Relaxed surfaces of TiNb6V4O14 (C2/c)

Miller indices refer to the conventional cell with roughly a = 20.4 Å, b = 5.0 Å, c = 11.3 Å, beta = 105.0°. A slab's termination, or an adsorbate's site, needn't be the most stable one. Unless it was free, the lattice is the bulk crystal's, which may come from another functional.

A (001) slab (12 Nb, 28 O, 2 Ti and 8 V atoms), relaxed in r2SCAN+U:
50
Lattice="5.0305 0 0 -2.5153 10.1942 0 0 0 25.6953" pbc="T T F"
V 1.253 0.693 7.698
V 1.295 6.572 7.659
O 2.104 2.121 8.783
O 2.106 5.147 8.774
O -0.33 6.541 8.797
O 2.115 7.996 8.787
O -0.427 9.486 8.822
O 4.699 0.712 8.852
O -0.325 3.629 8.914
Nb 2.989 3.636 10.027
Nb 2.979 0.714 10.118
Nb 2.986 6.566 10.097
Nb 0.458 8.019 10.118
Ti -2.057 9.468 10.13
Nb 0.474 2.184 10.187
Nb 0.475 5.075 10.169
O 2.216 2.204 11.384
O 2.215 5.084 11.37
O 2.166 8.072 11.434
O 4.605 0.7 11.481
O -0.453 3.645 11.476
O -0.428 6.565 11.48
O -0.379 9.417 11.459
V 3.779 2.177 12.844
V 1.268 9.45 12.842
V 3.767 5.102 12.851
V -1.268 8.024 12.853
O 2.943 0.714 14.215
O 2.968 3.634 14.219
O 2.941 6.579 14.214
O 0.379 8.056 14.236
O 0.301 2.195 14.325
O 0.3 5.075 14.31
O -2.166 9.401 14.261
Nb 2.041 2.205 15.526
Nb 2.041 5.095 15.508
Nb 4.561 0.713 15.598
Nb -0.463 6.566 15.577
Ti 2.057 8.005 15.565
Nb -0.458 9.455 15.576
Nb -0.473 3.644 15.667
O 2.841 3.65 16.781
O 2.847 6.568 16.843
O 2.845 0.739 16.898
O 0.409 2.132 16.92
O 0.411 5.158 16.912
O 0.427 7.987 16.872
O -2.115 9.478 16.907
V 1.221 0.707 18.035
V 1.263 6.585 17.997

A (001) slab (12 Nb, 28 O, 2 Ti and 8 V atoms, net moment 1 μB), relaxed in r2SCAN+U with the first 25 atoms held:
50
Lattice="5.0305 0 0 -2.5153 10.1942 0 0 0 24.3256" pbc="T T F"
O 2.822 3.659 10.024
O 2.808 6.565 10
O 2.894 0.689 10.086
O 0.43 2.155 10.105
O 0.442 5.097 10.115
O 0.447 8.028 10.107
O -2.176 9.528 10.054
V 1.243 0.707 11.471
V 1.248 3.629 11.476
V 1.268 6.565 11.48
V 1.273 9.487 11.485
O 2.069 2.166 12.849
O 2.073 5.097 12.841
O 4.691 0.666 12.902
O -0.307 6.535 12.931
O 2.085 8.039 12.851
O -0.379 9.505 12.87
O -0.293 3.63 12.956
Nb 2.992 3.641 14.137
Nb 2.989 6.571 14.138
Nb 2.97 0.727 14.196
Nb 0.455 8.01 14.211
Ti -2.046 9.465 14.203
Nb 0.473 2.165 14.268
Nb 0.477 5.096 14.27
O 2.897 6.566 7.539
O 2.905 0.716 7.612
O 0.35 2.166 7.642
O 2.919 3.592 7.564
O 0.329 5.092 7.592
O 0.367 8.035 7.582
O -2.147 9.532 7.602
Ti 4.564 0.757 8.673
Nb 2.06 2.201 8.724
Nb 2.047 5.091 8.683
Nb 2.084 7.997 8.694
Nb -0.484 9.428 8.729
Nb -0.459 3.678 8.794
Nb -0.495 6.563 8.78
O 4.606 0.695 15.529
O 2.203 2.207 15.488
O 2.218 5.109 15.462
O 2.19 8.069 15.483
O -0.441 3.626 15.567
O -0.442 6.554 15.559
O -0.354 9.41 15.554
V -1.378 8.089 16.949
V 3.643 2.347 16.978
V 3.635 5.233 16.963
V 1.283 9.661 16.972

A (10-1) slab (24 Nb, 56 O, 4 Ti and 16 V atoms), relaxed in r2SCAN+U with the first 38 atoms held:
100
Lattice="5.0305 0 0 0 20.5948 0 0 0 25.4918" pbc="T T F"
Nb 0.473 4.962 10.837
Nb 2.042 15.26 10.837
O 2.136 1.8 11.162
O 4.588 6.9 11.158
O 0.379 12.098 11.162
O 2.958 17.198 11.158
Nb 2.97 3.703 11.537
V 3.763 8.868 11.538
Nb 4.576 14.001 11.537
V 3.783 19.165 11.538
O 2.208 5.632 11.842
O 0.307 15.929 11.842
O 4.6 0.547 11.922
O 2.945 10.844 11.922
Ti 0.469 2.473 12.314
Ti 2.046 12.77 12.314
O 4.6 4.398 12.706
O 2.945 14.696 12.706
O 0.307 9.611 12.786
O 2.208 19.908 12.786
Nb 2.97 1.242 13.091
V 3.783 6.375 13.089
Nb 4.576 11.539 13.091
V 3.763 16.672 13.089
O 2.136 3.145 13.466
O 2.958 8.342 13.47
O 0.379 13.442 13.466
O 4.588 18.64 13.47
Nb 2.042 10.28 13.791
Nb 0.473 20.578 13.791
O 4.691 1.978 14.156
O 2.855 12.275 14.156
O 0.293 7.159 14.345
O 2.222 17.456 14.345
V 3.788 3.893 14.632
V 3.758 14.19 14.632
Nb 4.553 9.098 14.683
Nb 2.992 19.395 14.683
O 4.558 8.222 7.383
O 2.988 18.52 7.383
V 1.192 4.727 7.773
Nb 0.474 9.874 7.801
V 1.323 15.024 7.773
Nb 2.042 20.172 7.801
O 2.054 6.729 8.143
O 0.461 17.026 8.143
O 2.698 1.379 8.179
O 4.848 11.676 8.179
Nb 2.869 8.663 8.492
Nb 4.677 18.961 8.492
O 0.351 0.289 8.831
O 2.164 10.586 8.831
O 4.713 5.516 8.918
O 2.833 15.813 8.918
V 1.199 2.187 9.212
V 1.316 12.485 9.212
Nb 0.435 7.446 9.279
Nb 2.08 17.743 9.279
O 2.061 4.214 9.619
O 4.575 9.393 9.633
O 0.455 14.511 9.619
O 2.971 19.691 9.633
V 3.785 1.072 9.952
Nb 2.975 6.147 9.959
V 3.761 11.37 9.952
Nb 4.571 16.444 9.959
O 2.173 8.074 10.324
O 0.342 18.371 10.324
O 4.681 2.984 10.483
O 2.865 13.281 10.483
O 2.068 0.721 15.02
O 3.007 5.879 15.027
O 0.447 11.018 15.02
O 4.539 16.176 15.027
V 1.26 2.693 15.436
Nb 2.039 7.795 15.371
V 1.256 12.991 15.436
Nb 0.476 18.093 15.371
O 2.818 9.731 15.696
O 4.727 20.029 15.696
O 0.395 4.631 15.777
O 2.12 14.928 15.776
Nb 4.586 6.629 16.235
Nb 2.959 16.926 16.236
O 2.871 3.511 16.478
O 0.437 8.575 16.506
O 4.674 13.808 16.478
O 2.078 18.873 16.506
V 1.105 0.311 16.872
V 1.411 10.609 16.872
Nb 2.094 5.392 16.957
Nb 0.421 15.69 16.956
O 2.89 7.209 17.215
O 4.656 17.506 17.215
O 0.389 2.091 17.282
O 2.126 12.39 17.283
Ti 4.57 3.809 17.427
Ti 2.976 14.108 17.427
O 0.726 5.16 18.248
O 1.795 15.466 18.243

A (201) slab (24 Nb, 56 O, 4 Ti and 16 V atoms, net moment 6 μB), relaxed in r2SCAN+U with the first 38 atoms held:
100
Lattice="5.0305 0 0 -2.5153 17.0497 0 0 0 27.5168" pbc="T T F"
O 2.073 10.769 11.339
V 1.268 8.77 11.447
O 0.447 6.768 11.567
Nb -0.455 4.8 11.682
O 0.379 2.793 11.757
V 1.273 0.825 11.94
Nb 0.473 13.936 12.116
O -0.43 15.888 12.065
O -0.293 11.971 12.189
O 2.808 7.825 12.585
O 2.945 3.908 12.709
Nb 2.042 5.86 12.658
V 3.758 1.921 12.833
O 2.136 17.003 13.016
Nb -2.06 14.996 13.092
O 2.069 13.028 13.206
V 1.248 11.026 13.327
O 0.442 9.027 13.434
Nb -0.477 7.078 13.5
O 0.307 5.116 13.609
O 2.176 0.975 13.908
Ti 0.469 16.12 14.016
O -0.339 14.215 14.125
O 2.822 10.074 14.424
Nb 2.038 8.112 14.532
O 2.958 6.164 14.598
V 3.763 4.165 14.706
O 4.584 2.162 14.826
Nb 0.455 0.194 14.941
O 2.136 15.237 15.016
V 1.243 13.269 15.199
O 0.43 11.282 15.324
O 0.293 7.366 15.448
Nb -0.473 9.33 15.375
O 2.222 3.219 15.844
Nb 2.989 1.254 15.917
O -0.43 16.352 15.968
V -1.243 14.365 16.092
O 2.011 9.766 7.394
O 2.312 6.417 7.714
Ti 3.025 8.145 7.77
O 0.49 1.859 7.87
O -2.244 15.253 8.14
Nb 4.507 0.025 8.243
V -1.459 13.471 8.277
O -0.47 11.345 8.372
O -0.317 7.456 8.503
Nb 0.369 9.418 8.479
V 3.762 5.443 8.71
Nb 2.126 1.541 8.923
O 2.966 3.433 8.876
O 0.198 16.64 8.924
O 2.183 12.417 9.296
Nb 2.948 10.453 9.385
V 1.255 6.483 9.512
O 2.056 8.483 9.524
O 0.398 4.539 9.741
Nb 4.618 2.532 9.796
O 0.511 0.573 10.009
V -1.267 15.638 10.004
O -0.464 13.624 10.14
Nb 0.449 11.682 10.249
O -0.349 9.728 10.366
O 2.866 5.584 10.642
Ti 2.062 3.678 10.771
O 2.901 1.773 10.885
O 2.206 14.677 11.165
Nb 2.979 12.719 11.275
O 2.893 12.4 16.309
Nb 2.07 10.394 16.361
V 3.747 6.411 16.538
O 2.975 8.431 16.469
O -0.483 4.431 16.682
Nb 0.455 2.489 16.763
O 4.721 0.516 16.87
O 0.389 13.4 17.159
Ti -0.442 11.497 17.285
O 0.358 9.584 17.406
O 2.147 5.507 17.648
Nb 2.937 3.544 17.799
O 2.039 1.578 17.906
O -1.997 14.605 18.03
V -1.268 16.611 18.03
O 2.896 10.599 18.323
Nb 2.105 12.642 18.263
O -0.596 6.676 18.447
V -1.251 8.607 18.453
Nb 0.397 4.814 18.61
O -0.351 2.826 18.737
Nb -0.382 13.64 19.12
O 0.199 15.59 19.11
O 0.455 11.726 19.171
V 1.335 9.63 19.302
Nb 2.82 5.889 19.531
V 1.033 1.774 19.749
O 1.97 3.942 19.675
O 2.456 7.94 19.733
Nb 2.003 15.185 19.779
O -2.247 17.01 19.884
O 3.014 13.339 20.177

A (111) slab (36 Nb, 84 O, 6 Ti and 24 V atoms), relaxed in r2SCAN+U:
150
Lattice="10.4999 0 0 -1.6252 12.2474 0 0 0 28.7675" pbc="T T F"
O 7.345 0.263 7.425
Nb 8.719 1.419 7.734
O 8.449 12.197 8.041
O 4.334 2.767 8.23
Nb 1.211 1.119 8.341
O 3.107 5.81 8.549
O 0.895 11.78 8.671
O 7.393 2.509 8.752
Nb 9.482 7.092 8.811
Nb 4.074 0.953 8.886
O 0.51 8.396 8.915
V 2.759 3.8 9.035
O 5.959 5.491 9.125
V 1.948 9.896 9.152
O 10.089 2.141 9.322
O 3.584 11.328 9.328
Ti 1.743 6.769 9.428
Nb 6.798 0.522 9.472
O 3.231 8.216 9.49
V 5.66 3.465 9.647
O 8.834 5.263 9.568
O 2.352 1.839 9.919
V 4.775 9.549 9.878
Nb 4.432 6.512 9.971
O 6.427 11.005 9.978
Nb 9.695 0.18 10.101
O 1.21 4.869 10.204
O 6.011 7.899 10.159
V 8.511 3.211 10.349
V 7.642 9.231 10.402
O 5.288 1.512 10.497
Nb 7.202 6.21 10.575
O -1.231 10.717 10.581
O 4.03 4.55 10.739
Ti 0.409 12.167 10.733
O 8.907 7.572 10.807
V -0.006 8.995 10.935
O 8.104 1.186 11.034
V 0.821 2.881 10.971
O 1.551 10.496 11.117
Nb -0.431 5.837 11.216
O 6.895 4.221 11.335
O 1.166 7.23 11.416
Nb 3.194 11.909 11.381
O 0.463 0.878 11.716
Nb 2.415 5.481 11.827
O 4.44 10.249 11.771
O 9.73 3.9 11.999
O 4.036 6.786 12.034
Nb 6.045 11.606 11.998
O 3.18 0.565 12.43
Nb 5.24 5.097 12.408
O 7.248 9.907 12.369
O 6.84 6.451 12.65
Nb 8.873 11.213 12.609
O 1.932 3.571 12.7
Nb 8.079 4.794 13.036
O -0.372 9.485 13.017
O 6.039 0.258 13.077
Nb 1.2 10.877 13.227
O -0.771 6.2 13.295
V 1.586 1.591 13.429
O 4.805 3.268 13.385
V 0.781 7.702 13.467
Ti 0.394 4.533 13.699
O 2.39 9.13 13.703
O 7.267 12.179 13.693
O 1.998 5.971 13.848
Nb 4.032 10.531 13.816
O 7.637 2.947 13.982
V 4.425 1.272 14.061
V 3.618 7.388 14.086
O -0.448 11.871 14.23
Nb 3.205 4.26 14.338
O 5.225 8.813 14.321
O 4.854 5.661 14.447
Nb 6.873 10.213 14.43
O 0.027 2.602 14.538
V 7.279 0.954 14.706
V 6.46 7.085 14.682
O 2.442 11.526 14.786
O 8.08 8.503 14.919
Nb 6.046 3.942 14.951
O 2.812 2.294 15.074
O 7.689 5.344 15.065
Ti -0.815 9.94 15.068
V 10.118 0.635 15.338
V 9.298 6.771 15.3
O 5.274 11.206 15.382
Nb 8.879 3.596 15.541
O 0.35 8.273 15.472
O 5.665 1.968 15.69
Nb 1.999 9.679 15.731
O -0.049 4.989 15.751
O 3.239 8.023 16.118
O 8.147 10.902 16.068
Nb 1.206 3.26 16.159
O 8.524 1.661 16.338
O 2.831 4.566 16.398
Nb 4.839 9.376 16.359
O 6.043 7.688 16.734
Nb 4.034 2.867 16.77
O 0.349 10.573 16.768
Nb 7.664 8.993 16.94
O 5.639 4.224 16.997
O 0.741 1.348 17.052
Nb 6.885 2.564 17.386
O 8.913 7.243 17.351
O 3.184 10.253 17.432
Nb 0.01 8.637 17.552
O 3.6 1.04 17.733
O 8.528 3.977 17.651
V -0.415 5.478 17.832
V -1.242 11.592 17.797
Ti 9.67 2.306 18.035
O 1.171 6.902 17.96
O 6.049 9.923 18.028
O 0.81 3.757 18.187
Nb 2.877 8.263 18.192
O 6.417 0.714 18.27
V 2.436 5.242 18.366
V 1.568 11.262 18.418
O 4.068 6.574 18.608
O 8.869 9.605 18.563
Nb 2.01 2.046 18.667
O 9.352 0.387 18.848
O 3.651 3.469 18.789
Nb 5.647 7.961 18.797
V 5.303 4.924 18.889
V 4.419 11.008 19.121
O 1.245 9.21 19.199
Nb 4.907 1.704 19.296
O 6.848 6.257 19.278
Ti 8.336 7.704 19.339
O 1.615 0.085 19.445
O 6.494 3.146 19.439
V 8.13 4.577 19.615
O 4.12 8.982 19.642
V 7.32 10.673 19.732
Nb 7.63 1.273 19.882
O 9.569 6.077 19.852
Nb 0.597 7.381 19.956
O 2.686 11.965 20.015
O 9.184 2.693 20.096
O 6.972 8.663 20.218
Nb -0.007 1.107 20.427
O 5.745 11.706 20.537
O 1.63 2.276 20.726
Nb 2.986 0.807 21.033
O 4.359 1.963 21.343
